Computed properties of HgGa4As4Te (R3m)

HgGa4As4Te was modelled from HgGa4Sb4Te (R3m; itself a constructed crystal) by replacing Sb by As.

How was it computed?
The geometry is from r2SCAN (500 eV cutoff) under symmetry constraints. Values from PBEsol, the machine-learned potential PET-OMat-S and the hybrid HISS follow a separate relaxation.

Computing times, on virtual CPUs of a shared AMD EPYC server
Method | k-points | One run
r2SCAN | 8×8×8 | 3.6 min on 1 CPU
PBEsol | 8×8×8 | 3.2 min on 1 CPU
r2SCAN (second run) | 8×8×8 | 1.9 min on 1 CPU
HSE06 | 8×8×8 | 2 min on 16 CPUs
HISS | 8×8×8 | 1.7 min on 16 CPUs
PET-OMat-S | n/a | under 1 s on 1 CPU
One run is the wall time to compute the 10-atom cell from scratch, at fixed geometry with those k-points, plus any analysis of its bands, orbitals and charges, which differs between methods.

Spin-orbit coupling is left out of the properties listed below, though the crystal holds Hg and Te. HISS is a doubly range-separated hybrid on PBE, with exact exchange only at middle range.

Where are the atoms?
Trigonal, R3m (No. 160, hexagonal axes), with a = 4.085 Å, c = 51.646 Å
Ga 3a (0, 0, 0.1944), 3a (0, 0, 0.4018), 3a (0, 0, 0.5905), 3a (0, 0, 0.7981)
As 3a (0, 0, 0.0535), 3a (0, 0, 0.2421), 3a (0, 0, 0.4495), 3a (0, 0, 0.8458)
Te 3a (0, 0, 0.6412)
Hg 3a (0, 0, 0.0043)

Hg has 1 As at 2.54 and 3 Te at 2.82 Å.

What does the calculation predict?
Property | Method and value
Band gap (eV) | r2SCAN gives 0.00, PBEsol gives 0.00, HISS gives 0.43
Formation energy (eV/atom) | r2SCAN gives −0.347, PBEsol gives −0.230, PET-OMat-S gives −0.247
Volume per atom (Å³) | r2SCAN gives 24.88, PBEsol gives 24.70, PET-OMat-S gives 26.02, HISS gives 24.46
Bulk modulus (GPa) | PET-OMat-S gives 52
Harmonic-mean electron mass (m_e) | HISS gives 0.054
Harmonic-mean hole mass (m_e) | HISS gives 0.19

It has no band gap in r2SCAN. It has none in HSE06 either.

What is known of its stability?
At 0 K, r2SCAN finds no imaginary vibration at the zone centre, though PET-OMat-S finds a vibration that is very soft or unstable.